Relaxed structures from a DFT study of an SnS-type monolayer of GeS; at +2% strain along the zigzag axis with the other axis held

They can include metastable forms, forms that only their symmetry keeps from distorting, and reference structures, such as a clean host or a free molecule. Many lattices were held, and may come from another functional.

A free-standing sheet (2 Ge and 2 S atoms), relaxed in r2SCAN+rVV10:
4
Lattice="4.596 0 0 0 3.6056 0 0 0 17" pbc="T T F"
S 0.209 0 7.357
Ge 2.507 1.803 7.371
Ge 0.209 0 9.629
S 2.507 1.803 9.643

A free-standing sheet (2 Ge and 2 S atoms), relaxed in r2SCAN+rVV10:
4
Lattice="4.596 0 0 0 3.6056 0 0 0 17" pbc="T T F"
Ge 2.856 1.803 7.181
S 4.455 0 7.481
S 2.158 1.803 9.478
Ge 0.558 3.605 9.777

A free-standing sheet (2 Ge and 2 S atoms), relaxed in r2SCAN+rVV10:
4
Lattice="4.596 0 0 0 3.6056 0 0 0 17" pbc="T T F"
Ge 1.913 1.803 7.147
S 0.287 0 7.498
S 2.429 1.803 9.502
Ge 0.802 0 9.853

A free-standing sheet (2 Ge and 2 S atoms), relaxed in r2SCAN+rVV10:
4
Lattice="4.596 0 0 0 3.6056 0 0 0 17" pbc="T T F"
Ge 2.507 1.99 7.346
S 0.209 3.418 7.398
S 2.507 1.615 9.602
Ge 0.209 0.188 9.654

A free-standing sheet (2 Ge and 2 S atoms), relaxed in r2SCAN+rVV10 while held at one point of the path of reversal:
4
Lattice="4.596 0 0 0 3.6056 0 0 0 17" pbc="T T F"
Ge 1.909 1.803 7.123
S 0.285 0 7.481
S 2.431 1.803 9.478
Ge 0.807 3.605 9.836

A free-standing sheet (2 Ge and 2 S atoms), relaxed in r2SCAN:
4
Lattice="4.6901 0 0 0 3.606 0 0 0 17" pbc="T T F"
S 0.213 0 7.355
Ge 2.558 1.803 7.385
Ge 0.213 0 9.615
S 2.558 1.803 9.645

A free-standing sheet (2 Ge and 2 S atoms), relaxed in r2SCAN:
4
Lattice="4.6901 0 0 0 3.606 0 0 0 17" pbc="T T F"
Ge 2.933 1.803 7.181
S 4.528 0 7.491
S 2.184 1.803 9.467
Ge 0.588 3.605 9.777

A free-standing sheet (2 Ge and 2 S atoms), relaxed in r2SCAN:
4
Lattice="4.6901 0 0 0 3.606 0 0 0 17" pbc="T T F"
Ge 1.936 1.803 7.147
S 0.315 0 7.493
S 2.457 1.803 9.507
Ge 0.835 0 9.853

A free-standing sheet (2 Ge and 2 S atoms), relaxed in r2SCAN:
4
Lattice="4.6901 0 0 0 3.606 0 0 0 17" pbc="T T F"
Ge 2.558 2.014 7.361
S 0.213 3.395 7.402
Ge 0.213 0.211 9.639
S 2.558 1.592 9.598

A free-standing sheet (2 Ge and 2 S atoms), relaxed in r2SCAN while held at one point of the path of reversal:
4
Lattice="4.6901 0 0 0 3.606 0 0 0 17" pbc="T T F"
Ge 1.933 1.803 7.123
S 0.313 0 7.476
S 2.459 1.803 9.482
Ge 0.839 0 9.835

A free-standing sheet (2 Ge and 2 S atoms), relaxed in PBEsol:
4
Lattice="4.0314 0 0 0 3.8109 0 0 0 17" pbc="T T F"
S 0.183 0 7.319
Ge 2.199 1.905 7.344
Ge 0.183 0 9.656
S 2.199 1.905 9.681

A free-standing sheet (2 Ge and 2 S atoms), relaxed in PBEsol:
4
Lattice="4.0314 0 0 0 3.8109 0 0 0 17" pbc="T T F"
S 0.004 0.001 7.341
Ge 2.377 1.904 7.274
S 2.021 1.906 9.617
Ge 0.363 0 9.685

A free-standing sheet (2 Ge and 2 S atoms), relaxed in PBEsol:
4
Lattice="4.0314 0 0 0 3.8109 0 0 0 17" pbc="T T F"
S 0.224 0 7.332
Ge 2.005 1.905 7.316
Ge 0.377 0 9.684
S 2.158 1.905 9.668

A free-standing sheet (2 Ge and 2 S atoms), relaxed in PBEsol:
4
Lattice="4.0314 0 0 0 3.8109 0 0 0 17" pbc="T T F"
Ge 2.199 2.029 7.326
S 0.183 3.687 7.338
Ge 0.183 0.124 9.674
S 2.199 1.782 9.662

A free-standing sheet (2 Ge and 2 S atoms), relaxed in PBEsol while held at one point of the path of reversal:
4
Lattice="4.0314 0 0 0 3.8109 0 0 0 17" pbc="T T F"
Ge 2.199 2.029 7.307
S 0.183 3.688 7.319
S 2.199 1.782 9.644
Ge 0.183 0.123 9.656

A free-standing sheet (2 Ge and 2 S atoms), relaxed in LDA:
4
Lattice="3.9646 0 0 0 3.7892 0 0 0 17" pbc="T T F"
S 0.18 0 7.328
Ge 2.162 1.895 7.343
Ge 0.18 0 9.657
S 2.162 1.895 9.672

A free-standing sheet (2 Ge and 2 S atoms), relaxed in LDA:
4
Lattice="3.9646 0 0 0 3.7892 0 0 0 17" pbc="T T F"
S 0.015 0.001 7.342
Ge 2.327 1.893 7.281
S 1.998 1.895 9.616
Ge 0.345 0 9.678

A free-standing sheet (2 Ge and 2 S atoms), relaxed in LDA:
4
Lattice="3.9646 0 0 0 3.7892 0 0 0 17" pbc="T T F"
S 0.202 0 7.332
Ge 2.042 1.895 7.332
Ge 0.301 0 9.668
S 2.141 1.895 9.668

A free-standing sheet (2 Ge and 2 S atoms), relaxed in LDA:
4
Lattice="3.9646 0 0 0 3.7892 0 0 0 17" pbc="T T F"
Ge 2.162 2.015 7.325
S 0.18 3.669 7.344
Ge 0.18 0.12 9.675
S 2.162 1.775 9.656

A free-standing sheet (2 Ge and 2 S atoms), relaxed in LDA while held at one point of the path of reversal:
4
Lattice="3.9646 0 0 0 3.7892 0 0 0 17" pbc="T T F"
Ge 2.164 2.016 7.304
S 0.18 3.668 7.324
S 2.163 1.774 9.634
Ge 0.179 0.12 9.655
